Relaxed surfaces of CeCa3Pt4 (Pm)

Miller indices refer to the conventional cell with roughly a = 7.8 Å, b = 4.5 Å, c = 5.8 Å, beta = 109.6°. A slab's termination, or an adsorbate's site, needn't be the most stable one. Unless it was free, the lattice is the bulk crystal's, which may come from another functional.

A (001) slab (12 Ca, 4 Ce and 16 Pt atoms), relaxed in RPBE with the first 16 atoms held:
32
Lattice="8.8667 0 0 4.4333 8.0022 0 0 0 24.1415" pbc="T T F"
Ca 4.433 3.997 6.601
Ca 8.867 3.997 6.601
Ce 4.433 7.998 6.648
Ce 8.867 7.998 6.648
Pt 6.65 6.172 7.084
Pt 11.083 6.172 7.084
Pt 2.217 1.845 7.199
Pt 6.65 1.845 7.199
Pt 4.433 6.025 8.888
Pt 8.867 6.025 8.888
Pt 4.433 1.985 9.041
Pt 8.867 1.985 9.041
Ca 6.65 4.027 9.571
Ca 11.083 4.027 9.571
Ca 6.65 7.974 9.646
Ca 11.083 7.974 9.646
Ce 4.433 2.007 12.031
Ce 8.867 2.007 12.031
Ca 4.433 6.008 12.003
Ca 8.867 6.008 12.003
Pt 2.217 3.856 12.613
Pt 6.65 3.856 12.613
Pt 2.217 0.166 12.654
Pt 6.65 0.166 12.654
Pt 4.433 0.059 14.373
Pt 8.867 0.059 14.373
Pt 4.433 3.961 14.356
Pt 8.867 3.961 14.356
Ca 6.65 6.006 14.941
Ca 11.083 6.006 14.941
Ca 2.217 2.017 15.125
Ca 6.65 2.017 15.125

A (001) slab (12 Ca, 4 Ce and 16 Pt atoms), relaxed in RPBE with the first 16 atoms held:
32
Lattice="8.8667 0 0 4.4333 8.0022 0 0 0 24.1415" pbc="T T F"
Ca 2.217 2.013 6.535
Ca 6.65 2.013 6.535
Ca 6.65 6.026 6.704
Ca 11.083 6.026 6.704
Pt 4.433 0.07 7.302
Pt 8.867 0.07 7.302
Pt 4.433 3.969 7.279
Pt 8.867 3.969 7.279
Pt 2.217 0.17 9.033
Pt 6.65 0.17 9.033
Pt 2.217 3.879 8.989
Pt 6.65 3.879 8.989
Ce 4.433 2.023 9.645
Ce 8.867 2.023 9.645
Ca 4.433 6.007 9.646
Ca 8.867 6.007 9.646
Ca 6.65 7.971 12.002
Ca 11.083 7.971 12.002
Ca 6.65 4.041 12.092
Ca 11.083 4.041 12.092
Pt 4.433 1.996 12.617
Pt 8.867 1.996 12.617
Pt 4.433 6.033 12.782
Pt 8.867 6.033 12.782
Pt 2.217 1.851 14.453
Pt 6.65 1.851 14.453
Pt 6.65 6.18 14.58
Pt 11.083 6.18 14.58
Ce 4.433 0.006 15.011
Ce 8.867 0.006 15.011
Ca 4.433 4.002 15.06
Ca 8.867 4.002 15.06

A (001) slab with H added as an adsorbate (12 Ca, 4 Ce, 1 H and 16 Pt atoms, net moment 0.3 μB), relaxed in RPBE with the first 16 atoms held:
33
Lattice="8.8667 0 0 4.4333 8.0022 0 0 0 24.1415" pbc="T T F"
Ca 4.433 3.997 6.601
Ca 8.867 3.997 6.601
Ce 4.433 7.998 6.648
Ce 8.867 7.998 6.648
Pt 6.65 6.172 7.084
Pt 11.083 6.172 7.084
Pt 2.217 1.845 7.199
Pt 6.65 1.845 7.199
Pt 4.433 6.025 8.888
Pt 8.867 6.025 8.888
Pt 4.433 1.985 9.041
Pt 8.867 1.985 9.041
Ca 6.65 4.027 9.571
Ca 11.083 4.027 9.571
Ca 6.65 7.974 9.646
Ca 11.083 7.974 9.646
Ce 4.436 2.037 12.025
Ce 8.875 2.015 12.002
Ca 4.443 6.001 11.992
Ca 8.87 5.987 11.992
Pt 6.706 0.165 12.637
Pt 6.66 3.845 12.611
Pt 2.218 3.864 12.607
Pt 2.113 0.134 12.712
Pt 4.425 0.059 14.264
Pt 4.44 3.935 14.355
Pt 8.877 3.953 14.352
Pt 0.069 0.015 14.529
Ca 11.1 6.025 14.936
Ca 6.664 5.971 14.958
Ca 2.232 2.022 15.133
Ca 6.666 1.974 15.111
H 12.514 7.949 15.948
